Relaxed structures: P31c Si3N4(10-10) on Pmc21 AlInN2(100) [wurtzite (11-20)]

2 cells of Si3N4(10-10) on 3 of AlInN2(100), with [0001] along [010]; the film is strained by +4.0% and +2.6% in the plane and −2.0% along its normal. The learned potential PET-MAD placed the film on the substrate, for up to three pairs of terminations. DFT then relaxed up to 6 Å on each side of the interface, with the rest of the substrate held and the rest of the film rigid, and the same atoms of each slab alone.

The strained slab of P31c Si3N4(10-10) alone (96 N and 72 Si atoms), relaxed in r2SCAN+rVV10:
168
Lattice="0 5.7621 0 -16.1045 0 0 0 0 33.6" pbc="T T F"
N -11.432 4.924 6.805
N -3.38 4.924 6.806
N -14.007 0.548 6.944
N -5.955 0.548 6.944
N -8.772 0.281 7.217
N -0.72 0.281 7.217
Si -12.583 0.067 7.485
Si -4.531 0.067 7.485
Si -9.977 5.051 7.538
Si -1.925 5.051 7.538
Si -15.341 0.416 7.901
Si -7.288 0.416 7.901
N -15.292 1.814 9.05
N -7.24 1.814 9.05
Si -14.415 3.254 9.037
Si -6.363 3.254 9.037
N -10.015 4.193 9.067
N -1.963 4.193 9.067
N -15.26 4.684 9.084
N -7.208 4.684 9.084
N -12.29 0.174 9.243
N -4.238 0.174 9.243
N -12.792 3.083 9.506
N -4.74 3.083 9.506
Si -11.603 4.409 9.745
Si -3.55 4.409 9.745
Si -8.629 4.444 10.096
Si -0.577 4.444 10.096
Si -12.658 1.471 10.319
Si -4.606 1.472 10.319
Si -15.715 1.528 10.707
Si -7.663 1.528 10.707
N -8.827 0.232 10.944
N -0.775 0.232 10.944
N -8.299 3.105 11.226
N -0.246 3.105 11.226
N -14.079 1.261 11.325
N -6.026 1.261 11.325
N -11.228 4.601 11.437
N -3.176 4.601 11.437
N -11.355 1.706 11.469
N -3.303 1.706 11.469
Si -10.348 0.316 11.822
Si -2.296 0.317 11.822
Si -11.385 3.186 12.428
Si -3.333 3.186 12.428
Si -13.834 1.567 13.007
Si -5.781 1.567 13.007
Si -8.339 3.216 12.968
Si -0.287 3.216 12.968
N -12.989 3.124 13.206
N -4.936 3.124 13.206
N -10.008 0.328 13.516
N -1.956 0.328 13.516
N -15.537 1.757 13.498
N -7.484 1.757 13.498
N -10.004 3.206 13.513
N -1.952 3.206 13.513
N -15.536 4.637 13.531
N -7.484 4.637 13.531
N -12.988 0.246 13.82
N -4.935 0.246 13.82
Si -13.831 4.45 14.016
Si -5.779 4.45 14.016
Si -8.341 0.336 14.056
Si -0.289 0.336 14.056
Si -11.387 0.322 14.605
Si -3.334 0.322 14.605
Si -10.345 3.217 15.207
Si -2.293 3.217 15.207
N -11.257 1.754 15.589
N -3.205 1.754 15.589
N -11.341 4.614 15.576
N -3.289 4.614 15.576
N -14.063 4.123 15.7
N -6.011 4.123 15.7
N -8.276 0.21 15.792
N -0.224 0.21 15.792
N -8.816 3.111 16.092
N -0.764 3.111 16.092
Si -15.68 4.413 16.328
Si -7.628 4.413 16.328
Si -12.664 4.416 16.708
Si -4.611 4.416 16.708
Si -8.635 1.533 16.892
Si -0.582 1.533 16.892
Si -11.656 1.531 17.273
Si -3.604 1.531 17.273
N -12.848 0.233 17.508
N -4.795 0.233 17.508
N -12.3 3.093 17.805
N -4.248 3.093 17.805
N -10.036 1.24 17.894
N -1.984 1.24 17.894
N -15.368 1.734 18.028
N -7.316 1.734 18.028
N -15.282 4.633 18.012
N -7.23 4.633 18.012
Si -14.373 0.336 18.394
Si -6.321 0.336 18.394
Si -15.411 3.203 19
Si -7.359 3.203 19
Si -12.366 3.216 19.541
Si -4.313 3.216 19.541
Si -9.807 1.567 19.58
Si -1.755 1.567 19.58
N -8.963 3.124 19.779
N -0.91 3.124 19.779
N -14.034 0.328 20.089
N -5.982 0.328 20.089
N -11.51 1.757 20.071
N -3.458 1.757 20.071
N -14.03 3.206 20.086
N -5.978 3.206 20.086
N -11.51 4.637 20.104
N -3.457 4.637 20.104
N -8.961 0.246 20.393
N -0.909 0.246 20.393
Si -12.368 0.336 20.629
Si -4.315 0.336 20.629
Si -9.805 4.45 20.589
Si -1.752 4.45 20.589
Si -15.413 0.322 21.178
Si -7.36 0.322 21.178
Si -14.372 3.208 21.771
Si -6.32 3.208 21.771
N -15.375 4.598 22.134
N -7.323 4.598 22.134
N -15.258 1.734 22.166
N -7.205 1.734 22.166
N -10.051 4.142 22.276
N -1.999 4.142 22.276
N -12.325 0.224 22.375
N -4.272 0.224 22.375
N -12.855 3.119 22.653
N -4.803 3.119 22.653
Si -11.69 4.409 22.889
Si -3.638 4.409 22.889
Si -8.624 4.36 23.273
Si -0.572 4.36 23.273
Si -12.66 1.571 23.494
Si -4.608 1.571 23.494
Si -15.63 1.541 23.851
Si -7.578 1.541 23.851
N -8.772 0.215 24.088
N -0.72 0.215 24.088
N -8.258 3.069 24.353
N -0.206 3.069 24.353
Si -10.394 0.376 24.537
Si -2.342 0.376 24.537
N -14.042 1.312 24.529
N -5.99 1.312 24.529
N -11.235 1.808 24.505
N -3.183 1.808 24.505
N -11.262 4.694 24.549
N -3.209 4.694 24.549
Si -11.313 3.299 25.703
Si -3.261 3.299 25.703
Si -13.996 2.163 26.067
Si -5.943 2.163 26.067
Si -8.547 2.955 26.106
Si -0.495 2.955 26.106
N -12.806 3.183 26.371
N -4.753 3.183 26.371
N -9.979 3.4 26.659
N -1.927 3.4 26.659
N -15.454 2.046 26.798
N -7.402 2.046 26.798

The interface (36 Al, 36 In, 168 N and 72 Si atoms), relaxed in r2SCAN+rVV10:
312
Lattice="0 5.7621 0 -16.1045 0 0 0 0 51.84" pbc="T T F"
N -14.281 2.096 6.786
N -8.913 2.096 6.786
N -3.545 2.096 6.786
N -11.597 3.668 6.785
N -6.228 3.668 6.785
N -0.86 3.668 6.785
Al -16.03 2.176 7.1
Al -10.662 2.176 7.1
Al -5.294 2.176 7.1
Al -13.345 3.588 7.1
Al -7.977 3.588 7.1
Al -2.609 3.588 7.1
In -13.446 0.976 8.37
In -8.078 0.976 8.37
In -2.71 0.976 8.37
In -10.763 4.79 8.371
In -5.394 4.79 8.371
In -0.026 4.79 8.371
N -11.272 1.093 8.492
N -5.904 1.093 8.492
N -0.536 1.093 8.492
N -13.955 4.671 8.493
N -8.587 4.671 8.493
N -3.219 4.671 8.493
Al -16.089 1.969 10.129
Al -10.721 1.969 10.129
Al -5.353 1.969 10.129
N -14.203 2.084 10.081
N -8.835 2.084 10.081
N -3.467 2.084 10.081
N -11.517 3.679 10.08
N -6.149 3.679 10.08
N -0.781 3.679 10.08
Al -13.404 3.794 10.129
Al -8.036 3.794 10.129
Al -2.668 3.794 10.129
In -13.416 1.014 11.742
In -8.048 1.014 11.742
In -2.68 1.014 11.742
N -11.235 1.093 11.742
N -5.867 1.093 11.742
N -0.499 1.093 11.742
In -16.101 4.748 11.742
N -13.919 4.669 11.742
In -10.732 4.748 11.742
N -8.551 4.669 11.742
In -5.364 4.748 11.742
N -3.183 4.669 11.742
Al -16.093 1.957 13.386
Al -10.725 1.957 13.386
Al -5.357 1.957 13.386
N -14.217 2.109 13.386
N -8.849 2.109 13.386
N -3.481 2.109 13.386
N -11.533 3.653 13.386
N -6.164 3.653 13.386
N -0.796 3.653 13.386
Al -13.409 3.805 13.386
Al -8.041 3.805 13.386
Al -2.673 3.805 13.386
In -13.416 1.014 15.03
In -8.048 1.014 15.03
In -2.68 1.014 15.03
N -11.235 1.093 15.03
N -5.867 1.093 15.03
N -0.499 1.093 15.03
In -16.101 4.748 15.03
N -13.919 4.669 15.03
In -10.732 4.748 15.03
N -8.551 4.669 15.03
In -5.364 4.748 15.03
N -3.183 4.669 15.03
Al -16.093 1.957 16.674
Al -10.725 1.957 16.674
Al -5.357 1.957 16.674
N -14.217 2.109 16.674
N -8.849 2.109 16.674
N -3.481 2.109 16.674
N -11.533 3.653 16.674
N -6.164 3.653 16.674
N -0.796 3.653 16.674
Al -13.409 3.805 16.674
Al -8.041 3.805 16.674
Al -2.673 3.805 16.674
In -13.416 1.014 18.318
In -8.048 1.014 18.318
In -2.68 1.014 18.318
N -11.235 1.093 18.318
N -5.867 1.093 18.318
N -0.499 1.093 18.318
In -16.101 4.748 18.318
N -13.919 4.669 18.318
In -10.732 4.748 18.318
N -8.551 4.669 18.318
In -5.364 4.748 18.318
N -3.183 4.669 18.318
Al -16.093 1.957 19.962
Al -10.725 1.957 19.962
Al -5.357 1.957 19.962
N -14.217 2.109 19.962
N -8.849 2.109 19.962
N -3.481 2.109 19.962
N -11.533 3.653 19.962
N -6.164 3.653 19.962
N -0.796 3.653 19.962
Al -13.409 3.805 19.962
Al -8.041 3.805 19.962
Al -2.673 3.805 19.962
N -11.303 1.046 21.502
N -14.005 4.705 21.484
In -13.457 1.004 21.605
In -8.003 0.983 21.587
N -5.822 1.09 21.626
N -0.558 1.129 21.628
N -8.543 4.66 21.59
N -3.174 4.696 21.564
In -0.071 4.782 21.605
In -2.785 1.069 21.713
In -10.72 4.742 21.664
In -5.367 4.709 21.668
Al -10.814 1.943 23.078
N -8.937 2.091 23.121
Al -13.418 3.877 23.064
Al -16.072 2.003 23.204
N -11.593 3.602 23.245
Al -8.094 3.751 23.227
Al -5.467 1.93 23.333
N -14.219 2.195 23.253
N -0.815 3.689 23.349
Al -2.712 3.963 23.288
N -3.546 2.253 23.429
N -6.203 3.647 23.369
N -13.77 4.933 24.519
N -11.157 0.877 24.626
N -3.342 5.12 24.56
N -6.388 0.931 24.705
N -8.826 4.512 24.709
In -9.011 0.81 24.765
N -0.342 1.094 24.843
In -15.788 4.658 24.846
In -13.209 1.196 24.852
In -2.583 1.208 25.028
In -5.333 4.784 24.98
In -11.479 4.48 25.25
Si -6.835 1.337 26.27
Si -15.772 1.375 26.404
Si -8.639 4.242 26.357
N -7.432 2.986 26.66
N -15.778 3.091 26.81
N -7.937 0.094 26.998
N -13.926 1.423 26.96
N -10.253 4.038 26.954
N -2.403 3.547 27.072
N -0.275 0.018 27.249
N -5.436 1.578 27.274
N -13.146 4.369 27.291
Si -0.922 4.116 27.477
N -5.063 4.442 27.455
Si -14.163 3.098 27.62
Si -6.115 3.111 27.771
Si -13.233 0.077 28.103
Si -5.158 0.243 28.294
Si -3.454 4.097 28.253
Si -10.745 4.326 28.583
N -11.586 0.165 28.826
Si -8.163 0.192 28.77
N -3.529 0.064 28.896
Si -0.049 0.139 28.977
N -0.763 4.349 29.215
N -9.04 1.618 29.276
N -14.488 2.965 29.326
N -9.06 4.519 29.256
N -14.481 0.178 29.35
N -6.521 0.194 29.379
N -0.947 1.555 29.41
N -6.575 3.081 29.41
N -3.722 2.855 29.495
N -11.554 2.993 29.516
Si -10.74 1.428 29.749
Si -2.705 1.377 29.766
Si -0.033 2.975 29.919
Si -8.251 3.089 29.864
Si -13.11 3.047 30.376
Si -5.198 3.005 30.464
Si -14.154 0.174 31.032
Si -6.169 0.159 31.052
N -13.187 1.584 31.377
N -5.195 1.554 31.435
N -13.277 4.461 31.394
N -5.25 4.46 31.408
N -10.499 1.101 31.466
N -2.457 1.118 31.478
N -8.267 2.936 31.602
N -0.146 2.913 31.63
N -15.741 0.061 31.9
N -7.688 0.061 31.9
Si -8.877 1.363 32.135
Si -0.824 1.363 32.135
Si -11.893 1.367 32.516
Si -3.841 1.367 32.516
Si -15.922 4.245 32.699
Si -7.87 4.245 32.699
Si -12.901 4.244 33.081
Si -4.849 4.244 33.081
N -11.709 2.945 33.316
N -3.657 2.945 33.316
N -12.256 0.044 33.613
N -4.204 0.044 33.613
N -14.521 3.952 33.702
N -6.468 3.952 33.702
N -9.275 1.583 33.82
N -1.222 1.583 33.82
N -9.189 4.446 33.835
N -1.137 4.446 33.835
Si -10.184 3.049 34.202
Si -2.131 3.049 34.202
Si -9.146 0.153 34.808
Si -1.093 0.153 34.808
Si -12.191 0.167 35.349
Si -4.139 0.167 35.349
Si -14.749 4.279 35.388
Si -6.697 4.279 35.388
N -15.594 0.075 35.586
N -7.542 0.075 35.586
N -10.527 0.156 35.894
N -2.474 0.156 35.894
N -13.047 1.587 35.911
N -4.995 1.587 35.911
N -10.523 3.041 35.897
N -2.47 3.041 35.897
N -13.046 4.469 35.879
N -4.994 4.469 35.879
N -15.595 2.959 36.201
N -7.543 2.959 36.201
Si -14.752 1.401 36.396
Si -6.7 1.401 36.396
Si -12.189 3.049 36.437
Si -4.137 3.049 36.437
Si -9.144 3.034 36.985
Si -1.092 3.034 36.985
Si -10.186 0.167 37.588
Si -2.133 0.167 37.588
N -9.189 1.564 37.956
N -1.137 1.564 37.956
N -9.274 4.466 37.97
N -1.222 4.466 37.97
N -14.52 1.073 38.081
N -6.467 1.073 38.081
N -12.255 2.922 38.172
N -4.203 2.922 38.172
N -11.714 0.061 38.473
N -3.662 0.061 38.473
Si -12.903 1.363 38.708
Si -4.851 1.363 38.708
Si -15.919 1.367 39.089
Si -7.867 1.367 39.089
Si -11.896 4.245 39.272
Si -3.844 4.245 39.272
Si -8.875 4.244 39.654
Si -0.823 4.244 39.654
N -15.735 2.945 39.889
N -7.683 2.945 39.889
N -8.23 0.044 40.186
N -0.178 0.044 40.186
N -10.495 3.952 40.275
N -2.442 3.952 40.275
N -13.284 1.57 40.385
N -5.232 1.57 40.385
N -13.217 4.444 40.359
N -5.165 4.444 40.359
Si -14.176 3.042 40.728
Si -6.124 3.042 40.728
Si -13.165 0.123 41.352
Si -5.113 0.123 41.352
Si -8.134 0.111 41.897
Si -0.081 0.111 41.897
Si -10.757 4.254 42.017
Si -2.705 4.254 42.017
N -11.682 0.008 42.297
N -3.63 0.008 42.297
N -14.53 0.098 42.401
N -6.477 0.098 42.401
N -14.512 3.075 42.4
N -6.46 3.075 42.4
N -9.006 4.418 42.409
N -0.954 4.418 42.409
N -8.8 1.471 42.691
N -0.748 1.471 42.691
Si -8.114 3.009 42.834
Si -0.061 3.009 42.834
N -11.597 3.001 42.921
N -3.545 3.001 42.921
Si -11.444 1.267 43.589
Si -3.392 1.267 43.589
Si -13.208 3.071 43.569
Si -5.156 3.071 43.569
Si -14.11 0.233 44.066
Si -6.057 0.233 44.066
N -13.073 1.514 44.288
N -5.021 1.514 44.288
Si -8.904 1.244 44.485
Si -0.852 1.244 44.485
N -8.163 2.893 44.664
N -0.111 2.893 44.664
N -13.734 4.35 44.66
N -5.681 4.35 44.66
N -10.429 0.877 44.831
N -2.377 0.877 44.831
N -15.669 0.143 44.959
N -7.616 0.143 44.959
Si -15.379 4.246 45.068
Si -7.327 4.246 45.068

The strained slab of P31c Si3N4(10-10) alone (96 N and 72 Si atoms), relaxed in r2SCAN+rVV10:
168
Lattice="0 5.7621 0 -16.1045 0 0 0 0 32" pbc="T T F"
Si -15.402 1.379 6.784
Si -7.35 1.379 6.784
N -15.692 3.035 6.929
N -7.64 3.035 6.928
N -10.445 3.782 7.046
N -2.393 3.782 7.046
N -8.179 0.029 7.219
N -0.126 0.029 7.219
N -13.759 1.484 7.222
N -5.707 1.485 7.222
Si -8.915 4.151 7.401
Si -0.863 4.151 7.401
N -13.097 4.409 7.598
N -5.045 4.409 7.599
Si -14.136 3.122 7.816
Si -6.084 3.122 7.816
Si -13.231 0.209 8.309
Si -5.179 0.209 8.309
Si -11.465 4.169 8.287
Si -3.413 4.17 8.287
N -11.614 0.139 8.951
N -3.562 0.14 8.951
Si -8.12 0.159 9.04
Si -0.068 0.158 9.04
N -8.807 4.372 9.193
N -0.755 4.372 9.193
N -14.521 0.209 9.494
N -6.469 0.209 9.494
N -9.019 1.563 9.469
N -0.967 1.563 9.469
N -14.543 2.99 9.488
N -6.491 2.99 9.489
N -11.706 2.903 9.566
N -3.654 2.903 9.565
Si -10.769 1.4 9.839
Si -2.717 1.4 9.84
Si -8.146 3.008 9.993
Si -0.094 3.008 9.993
Si -13.177 3.013 10.533
Si -5.125 3.013 10.533
Si -14.181 0.166 11.163
Si -6.129 0.167 11.163
N -13.229 1.572 11.536
N -5.177 1.573 11.537
N -13.29 4.457 11.509
N -5.238 4.457 11.509
N -10.512 1.121 11.569
N -2.46 1.121 11.569
N -8.247 2.936 11.714
N -0.195 2.936 11.714
N -15.745 0.063 12.005
N -7.693 0.063 12.005
Si -8.882 1.365 12.24
Si -0.829 1.365 12.24
Si -11.898 1.368 12.621
Si -3.846 1.368 12.621
Si -15.927 4.247 12.804
Si -7.875 4.247 12.804
Si -12.906 4.246 13.186
Si -4.854 4.246 13.186
N -11.714 2.947 13.421
N -3.662 2.947 13.421
N -12.261 0.046 13.717
N -4.209 0.046 13.717
N -14.526 3.954 13.807
N -6.473 3.954 13.807
N -9.279 1.585 13.925
N -1.227 1.585 13.925
N -9.194 4.448 13.94
N -1.141 4.448 13.94
Si -10.188 3.05 14.307
Si -2.136 3.05 14.307
Si -9.151 0.155 14.912
Si -1.098 0.155 14.912
Si -12.196 0.169 15.454
Si -4.144 0.169 15.454
Si -14.754 4.281 15.493
Si -6.702 4.281 15.493
N -15.599 0.077 15.691
N -7.547 0.077 15.691
N -10.531 0.158 15.999
N -2.479 0.158 15.999
N -13.052 1.589 16.016
N -5 1.589 16.016
N -10.528 3.043 16.002
N -2.475 3.043 16.002
N -13.051 4.471 15.983
N -4.999 4.471 15.983
N -15.6 2.961 16.306
N -7.548 2.961 16.306
Si -14.757 1.403 16.501
Si -6.705 1.403 16.501
Si -12.194 3.051 16.541
Si -4.142 3.051 16.541
Si -9.149 3.036 17.09
Si -1.097 3.036 17.09
Si -10.191 0.169 17.693
Si -2.138 0.169 17.693
N -9.194 1.566 18.061
N -1.142 1.566 18.061
N -9.279 4.468 18.075
N -1.226 4.468 18.075
N -14.524 1.075 18.186
N -6.472 1.075 18.186
N -12.26 2.924 18.277
N -4.208 2.924 18.277
N -11.719 0.063 18.578
N -3.667 0.063 18.578
Si -12.908 1.365 18.813
Si -4.855 1.365 18.813
Si -15.924 1.368 19.194
Si -7.872 1.368 19.194
Si -11.901 4.247 19.377
Si -3.849 4.247 19.377
Si -8.88 4.246 19.759
Si -0.828 4.246 19.759
N -15.74 2.947 19.994
N -7.688 2.947 19.994
N -8.235 0.046 20.291
N -0.183 0.046 20.291
N -10.499 3.954 20.38
N -2.447 3.954 20.38
N -13.289 1.572 20.49
N -5.237 1.572 20.49
N -13.222 4.446 20.464
N -5.17 4.446 20.464
Si -14.181 3.044 20.833
Si -6.129 3.044 20.833
Si -13.17 0.125 21.457
Si -5.117 0.125 21.457
Si -8.139 0.113 22.002
Si -0.086 0.113 22.002
Si -10.762 4.256 22.122
Si -2.71 4.256 22.122
N -11.687 0.01 22.402
N -3.635 0.01 22.402
N -14.534 0.1 22.506
N -6.482 0.1 22.506
N -14.517 3.076 22.504
N -6.465 3.076 22.504
N -9.011 4.42 22.514
N -0.959 4.42 22.514
N -8.805 1.473 22.796
N -0.753 1.473 22.796
Si -8.118 3.01 22.939
Si -0.066 3.01 22.939
N -11.602 3.003 23.026
N -3.549 3.003 23.026
Si -11.449 1.269 23.694
Si -3.397 1.269 23.694
Si -13.213 3.073 23.674
Si -5.161 3.073 23.674
Si -14.114 0.235 24.171
Si -6.062 0.235 24.171
N -13.078 1.516 24.393
N -5.026 1.516 24.393
Si -8.909 1.246 24.59
Si -0.857 1.246 24.59
N -8.168 2.895 24.769
N -0.116 2.895 24.769
N -13.739 4.352 24.765
N -5.686 4.352 24.765
N -10.434 0.879 24.936
N -2.382 0.879 24.936
N -15.674 0.145 25.064
N -7.621 0.145 25.064
Si -15.384 4.248 25.173
Si -7.332 4.248 25.173

The interface (36 Al, 36 In, 168 N and 72 Si atoms), relaxed in r2SCAN+rVV10:
312
Lattice="0 5.7621 0 -16.1045 0 0 0 0 51.2" pbc="T T F"
N -11.294 1.071 6.61
N -5.925 1.071 6.61
N -0.557 1.071 6.61
N -13.979 4.695 6.613
N -8.611 4.695 6.613
N -3.243 4.695 6.613
In -16.035 4.851 6.65
In -10.666 4.851 6.65
In -5.298 4.851 6.65
In -13.349 0.914 6.652
In -7.981 0.914 6.652
In -2.613 0.914 6.652
Al -10.748 1.951 8.172
Al -5.379 1.951 8.172
Al -0.011 1.951 8.172
N -14.235 2.113 8.156
N -8.867 2.113 8.156
N -3.499 2.113 8.156
N -11.55 3.653 8.155
N -6.182 3.653 8.155
N -0.814 3.653 8.155
Al -13.431 3.813 8.172
Al -8.063 3.813 8.172
Al -2.695 3.813 8.172
In -13.43 1.01 9.835
In -8.062 1.01 9.835
In -2.693 1.01 9.835
N -11.246 1.095 9.838
N -5.878 1.095 9.838
N -0.51 1.095 9.838
N -13.929 4.669 9.84
N -8.561 4.669 9.84
N -3.193 4.669 9.84
In -10.745 4.753 9.835
In -5.377 4.753 9.835
In -0.009 4.753 9.835
Al -16.093 1.957 11.471
Al -10.725 1.957 11.471
Al -5.357 1.957 11.471
N -14.217 2.109 11.471
N -8.849 2.109 11.471
N -3.481 2.109 11.471
N -11.533 3.653 11.471
N -6.164 3.653 11.471
N -0.796 3.653 11.471
Al -13.409 3.805 11.471
Al -8.041 3.805 11.471
Al -2.673 3.805 11.471
In -13.416 1.014 13.115
In -8.048 1.014 13.115
In -2.68 1.014 13.115
N -11.235 1.093 13.115
N -5.867 1.093 13.115
N -0.499 1.093 13.115
In -16.101 4.748 13.115
N -13.919 4.669 13.115
In -10.732 4.748 13.115
N -8.551 4.669 13.115
In -5.364 4.748 13.115
N -3.183 4.669 13.115
Al -16.093 1.957 14.759
Al -10.725 1.957 14.759
Al -5.357 1.957 14.759
N -14.217 2.109 14.759
N -8.849 2.109 14.759
N -3.481 2.109 14.759
N -11.533 3.653 14.759
N -6.164 3.653 14.759
N -0.796 3.653 14.759
Al -13.409 3.805 14.759
Al -8.041 3.805 14.759
Al -2.673 3.805 14.759
In -13.416 1.014 16.403
In -8.048 1.014 16.403
In -2.68 1.014 16.403
N -11.235 1.093 16.403
N -5.867 1.093 16.403
N -0.499 1.093 16.403
In -16.101 4.748 16.403
N -13.919 4.669 16.403
In -10.732 4.748 16.403
N -8.551 4.669 16.403
In -5.364 4.748 16.403
N -3.183 4.669 16.403
Al -16.093 1.957 18.047
Al -10.725 1.957 18.047
Al -5.357 1.957 18.047
N -14.217 2.109 18.047
N -8.849 2.109 18.047
N -3.481 2.109 18.047
N -11.533 3.653 18.047
N -6.164 3.653 18.047
N -0.796 3.653 18.047
Al -13.409 3.805 18.047
Al -8.041 3.805 18.047
Al -2.673 3.805 18.047
In -13.416 1.014 19.691
In -8.048 1.014 19.691
In -2.68 1.014 19.691
N -11.235 1.093 19.691
N -5.867 1.093 19.691
N -0.499 1.093 19.691
In -16.101 4.748 19.691
N -13.919 4.669 19.691
In -10.732 4.748 19.691
N -8.551 4.669 19.691
In -5.364 4.748 19.691
N -3.183 4.669 19.691
Al -16.095 1.997 21.243
Al -8.044 3.717 21.204
N -3.475 2.164 21.313
N -11.531 3.619 21.311
Al -13.389 3.841 21.348
Al -2.661 3.862 21.338
Al -10.746 1.914 21.388
Al -5.332 1.931 21.361
N -8.816 2.009 21.406
N -14.223 2.14 21.36
N -6.159 3.632 21.376
N -0.776 3.697 21.369
N -8.74 4.535 22.741
N -0.655 1.075 22.782
In -7.917 0.667 22.89
N -3.146 4.845 22.946
In -15.992 4.864 22.948
N -11.313 1.031 23.01
N -13.827 4.825 23.029
N -5.785 0.97 23.07
In -13.443 1.185 23.145
In -2.842 1.174 23.105
In -5.286 4.586 23.119
In -10.893 4.706 23.059
Al -8.263 3.258 23.883
Al -0.106 2.169 24.056
N -8.907 1.688 24.426
N -3.644 2.545 24.486
N -14.565 2.562 24.494
N -6.557 3.437 24.486
Al -2.607 3.984 24.524
N -11.457 3.465 24.621
N -0.784 3.789 24.59
Al -10.801 1.779 24.729
Al -13.202 3.793 24.668
Al -5.311 1.948 24.771
Si -15.554 3.739 25.851
Si -8.662 1.219 26.081
Si -7 3.981 26.051
N -7.532 5.639 26.241
N -15.681 5.472 26.316
N -10.325 0.998 26.426
N -13.75 4.014 26.549
N -2.376 0.408 26.555
N -5.313 1.475 26.666
N -8.01 2.745 26.709
Si -0.779 0.817 26.79
N -13.151 1.187 26.836
N -0.144 2.455 26.764
N -5.478 4.26 26.848
Si -6.09 0.088 27.242
Si -14.122 5.653 27.153
Si -13.204 2.653 27.635
Si -5.138 2.818 27.744
Si -2.86 0.968 28.106
Si -10.795 1.162 28.089
N -3.509 2.62 28.445
N -11.59 2.744 28.419
Si -8.153 2.776 28.431
Si -0.072 2.671 28.458
N -0.957 1.098 28.671
N -9.071 1.317 28.792
N -14.518 2.734 28.888
N -6.471 2.791 28.929
N -0.962 4.079 28.931
N -9.02 4.211 28.889
N -14.532 5.571 28.87
N -6.521 5.746 28.916
N -11.572 5.574 29.039
N -3.601 5.477 29.088
Si -2.697 3.933 29.331
Si -10.741 4.022 29.303
Si -0.066 5.516 29.425
Si -8.213 5.688 29.406
Si -13.128 5.638 29.908
Si -5.152 5.63 29.976
Si -14.155 2.762 30.558
Si -6.133 2.764 30.59
N -13.277 1.287 30.933
N -5.21 1.305 30.947
N -13.184 4.172 30.911
N -5.158 4.168 30.948
N -10.489 3.701 31.019
N -2.44 3.672 31.032
N -8.223 5.527 31.146
N -0.175 5.517 31.144
N -15.727 2.655 31.437
N -7.675 2.655 31.437
Si -8.863 3.958 31.672
Si -0.811 3.958 31.672
Si -11.88 3.961 32.053
Si -3.828 3.961 32.053
Si -15.909 1.077 32.236
Si -7.857 1.077 32.236
Si -12.888 1.076 32.618
Si -4.835 1.076 32.618
N -11.696 5.539 32.853
N -3.644 5.539 32.853
N -12.243 2.638 33.15
N -4.191 2.638 33.15
N -14.508 0.785 33.239
N -6.455 0.785 33.239
N -9.176 1.278 33.372
N -1.123 1.278 33.372
N -9.261 4.178 33.357
N -1.209 4.178 33.357
Si -10.17 5.643 33.739
Si -2.118 5.643 33.739
Si -9.132 2.748 34.345
Si -1.08 2.748 34.345
Si -14.736 1.112 34.925
Si -6.684 1.112 34.925
Si -12.178 2.761 34.886
Si -4.126 2.761 34.886
N -15.581 2.669 35.123
N -7.529 2.669 35.123
N -13.033 1.302 35.416
N -4.981 1.302 35.416
N -10.513 2.75 35.431
N -2.461 2.75 35.431
N -13.034 4.182 35.448
N -4.982 4.182 35.448
N -10.509 5.635 35.434
N -2.457 5.635 35.434
N -15.582 5.553 35.738
N -7.53 5.553 35.738
Si -14.739 3.995 35.933
Si -6.687 3.995 35.933
Si -12.176 5.643 35.974
Si -4.124 5.643 35.974
Si -9.131 5.628 36.522
Si -1.079 5.628 36.522
Si -10.172 2.761 37.125
Si -2.12 2.761 37.125
N -9.261 1.298 37.507
N -1.208 1.298 37.507
N -9.176 4.158 37.493
N -1.124 4.158 37.493
N -14.506 3.668 37.618
N -6.454 3.668 37.618
N -12.242 5.517 37.709
N -4.189 5.517 37.709
N -11.701 2.655 38.01
N -3.649 2.655 38.01
Si -12.889 3.958 38.245
Si -4.837 3.958 38.245
Si -15.906 3.961 38.626
Si -7.854 3.961 38.626
Si -11.883 1.077 38.809
Si -3.83 1.077 38.809
Si -8.862 1.076 39.191
Si -0.809 1.076 39.191
N -15.722 5.539 39.426
N -7.67 5.539 39.426
N -8.217 2.638 39.723
N -0.165 2.638 39.723
N -10.481 0.785 39.812
N -2.429 0.785 39.812
N -13.204 1.276 39.896
N -5.152 1.276 39.896
N -13.271 4.164 39.922
N -5.219 4.164 39.922
Si -14.163 5.636 40.265
Si -6.111 5.636 40.265
Si -13.152 2.717 40.889
Si -5.099 2.717 40.889
Si -8.12 2.705 41.434
Si -0.068 2.705 41.434
Si -10.744 1.086 41.554
Si -2.691 1.086 41.554
N -11.669 2.602 41.834
N -3.617 2.602 41.834
N -8.993 1.25 41.946
N -0.941 1.25 41.946
N -14.516 2.693 41.938
N -6.464 2.693 41.938
N -14.499 5.669 41.937
N -6.447 5.669 41.937
N -8.787 4.066 42.228
N -0.735 4.066 42.228
Si -8.1 5.603 42.371
Si -0.048 5.603 42.371
N -11.583 5.596 42.458
N -3.531 5.596 42.458
Si -11.431 3.862 43.126
Si -3.379 3.862 43.126
Si -13.195 5.666 43.106
Si -5.143 5.666 43.106
Si -14.096 2.828 43.603
Si -6.044 2.828 43.603
N -13.06 4.108 43.825
N -5.008 4.108 43.825
Si -8.891 3.838 44.022
Si -0.838 3.838 44.022
N -13.72 1.182 44.197
N -5.668 1.182 44.197
N -8.15 5.487 44.201
N -0.098 5.487 44.201
N -10.416 3.471 44.368
N -2.364 3.471 44.368
N -15.655 2.737 44.496
N -7.603 2.737 44.496
Si -15.366 1.078 44.605
Si -7.314 1.078 44.605
